Relaxed structures: amorphous La85Al15 oxide

A learned potential made each cell by melting and quenching, and DFT then relaxed it at 0 K.

A cell of the glass, with its volume free (Al6La34O60), relaxed in r2SCAN+rVV10:
100
Lattice="11.8163 0 0 0 11.8163 0 0 0 11.8163" pbc="T T T"
La 10.801 11.666 0.048
La 10.327 4.239 0.171
La 2.695 5.116 0.236
O 4.334 3.459 0.475
O 0.849 3.771 0.482
O 8.321 5.456 0.535
O 11.059 6.571 0.47
Al 5.676 8.139 0.543
O 5.106 6.476 0.717
O 0.855 0.997 0.857
O 7.392 8.456 0.94
Al 2.812 9.092 0.89
O 6.182 0.107 1.078
O 10.114 2.032 1.132
O 8.812 11.137 1.163
Al 2.42 0.354 1.258
O 2.089 7.535 1.387
O 4.47 8.977 1.584
O 6.865 3.229 1.727
O 2.194 10.504 1.726
La 8.188 1.349 2.21
La 9.463 9.298 2.448
La 0.313 2.535 2.563
O 2.774 1.315 2.714
La 4.659 3.047 2.742
O 10.563 4.447 2.734
La 0.164 6.431 2.67
La 7.617 5.604 2.797
O 2.231 4.939 2.926
La 3.94 6.962 2.989
La 5.718 10.535 3.095
O 10.857 11.27 3.217
O 5.34 5.213 3.418
O 8.845 7.371 3.59
O 5.694 1.051 3.82
La 1.061 10.399 3.799
O 11.723 8.464 3.866
O 7.992 10.361 3.978
O 5.689 8.263 4.233
O 8.946 1.926 4.448
O 3.658 10.477 4.426
O 7.653 4.565 4.943
O 0.447 2.833 5.066
La 10.034 4.246 5.109
O 0.039 5.788 5.053
La 3.371 0.854 5.163
O 4.09 3.159 5.2
O 3.272 6.774 5.232
La 9.631 11.64 5.306
La 1.985 4.64 5.395
La 6.836 2.217 5.493
La 7.795 8.355 5.55
O 1.16 11.731 5.711
La 5.272 5.31 5.808
La 4.148 8.866 6.001
La 11.284 7.71 6.29
O 9.78 9.531 6.372
O 9.37 6.553 6.493
O 5.019 0.815 6.796
O 6.211 9.891 6.937
O 7.661 0.577 7.034
O 6.391 6.948 6.966
La 0.45 1.553 7.177
O 6.362 3.73 7.289
O 10.332 0.501 7.484
O 9.797 3.618 7.493
O 3.416 4.796 7.501
Al 6.183 11.541 7.58
La 8.033 5.404 7.939
O 0.727 4.32 8.1
O 3.669 9.229 8.164
O 2.507 1.363 8.287
La 4.503 2.712 8.264
O 11.709 8.467 8.498
La 10.208 10.225 8.728
La 8.658 1.788 8.815
Al 10.904 4.218 8.759
Al 2.262 4.881 8.831
La 5.886 8.324 8.882
O 5.857 11.773 9.335
O 8.131 9.04 9.443
La 2.744 10.845 9.427
O 10.023 5.487 9.614
O 0.448 11.666 9.77
O 10.911 2.839 9.885
O 2.968 3.668 9.943
O 7.002 6.333 9.857
O 6.656 2.844 10.026
O 2.009 6.139 10.005
O 9.086 0.088 10.189
La 1.305 2.066 10.53
La 0.554 7.849 10.641
O 5.467 9.092 10.931
La 8.957 7.329 11.01
O 2.312 9.299 11.063
La 7.418 10.532 11.195
La 5.3 1.398 11.342
O 10.43 9.313 11.298
O 3.174 0.523 11.475
La 6.343 4.694 11.459

A cell of the glass, with its volume free (Al6La34O60), relaxed in r2SCAN+rVV10:
100
Lattice="11.82 0 0 0 11.82 0 0 0 11.82" pbc="T T T"
O 3.356 11.416 0.086
O 0.408 10.161 0.274
La 2.506 9.148 0.466
O 2.009 2.906 0.58
La 6.08 6.272 0.608
La 4.273 1.795 0.683
O 3.81 7.061 0.665
Al 11.181 8.847 0.878
O 9.366 11.756 0.942
O 9.303 3.111 1.027
O 0.504 7.478 1.066
La 7.893 9.868 1.108
O 6.256 11.525 1.111
O 8.46 5.97 1.33
La 10.795 1.48 1.764
O 6.314 2.388 1.818
La 0.046 5.227 1.829
O 2.287 5.121 2.235
O 10.362 9.112 2.424
La 7.815 3.885 2.796
O 3.84 1.058 2.94
O 6.044 5.932 2.932
O 2.563 9.131 2.889
La 3.508 6.863 3.185
O 0.351 3.139 3.419
O 7.607 9.758 3.442
La 6.185 0.506 3.489
O 8.553 1.48 3.543
La 2.868 3.155 3.494
O 10.983 6.401 3.524
La 8.909 7.441 3.521
O 11.656 0.307 3.695
La 0.473 8.39 3.96
La 9.51 10.946 4.18
La 2.642 11.181 4.191
O 9.306 4.29 4.536
Al 0.244 1.754 4.596
Al 6.128 5.988 4.692
O 1.766 6.625 4.803
O 4.04 4.482 4.964
O 1.95 1.582 5.076
O 4.816 7.11 5.075
O 10.19 8.916 5.129
O 6.777 4.421 5.19
O 5.801 2.062 5.271
O 7.451 7.059 5.264
O 4.683 10.932 5.251
La 11.356 4.848 5.36
La 8.553 2.37 5.762
O 1.283 9.803 5.751
O 8.176 11.689 5.895
O 11.159 2.296 5.963
Al 5.3 3.693 6.029
La 5.976 8.928 6.105
La 3.131 6.03 6.718
O 10.521 6.418 6.875
La 5.018 0.723 7.083
O 1.205 4.578 7.105
La 11.127 8.771 7.236
O 4.121 2.927 7.299
La 8.096 5.816 7.256
La 1.763 2.339 7.396
O 5.7 5.01 7.384
O 4.136 8.126 7.398
O 7.142 1.894 7.866
O 9.199 3.771 7.862
La 2.475 9.682 7.869
O 7.043 7.901 7.982
O 2.915 0.278 8.148
O 1.155 7.552 8.113
O 5.798 10.604 8.195
La 8.031 11.324 8.167
O 9.614 9.693 8.642
La 0.028 5.704 8.8
Al 8.473 2.538 8.854
O 0.558 10.614 9.067
O 9.307 1.12 9.435
La 5.436 3.768 9.4
O 3.575 5.625 9.396
La 5.004 7.449 9.383
O 9.774 6.407 9.548
O 1.584 2.647 9.663
La 8.322 8.165 9.956
O 3.516 9.251 10.073
O 6.91 5.917 10.247
La 1.852 0.214 10.29
O 7.716 3.245 10.271
O 5.392 1.384 10.5
La 10.467 11.062 10.54
La 5.355 10.769 10.622
O 7.779 10.824 10.569
Al 0.725 2.869 11.162
O 11.754 4.47 11.214
La 9.112 4.858 11.162
O 11.717 1.335 11.4
La 2.754 5.185 11.546
O 6.38 8.502 11.501
O 9.821 8.902 11.596
O 4.74 4.222 11.714
La 7.664 1.374 11.791
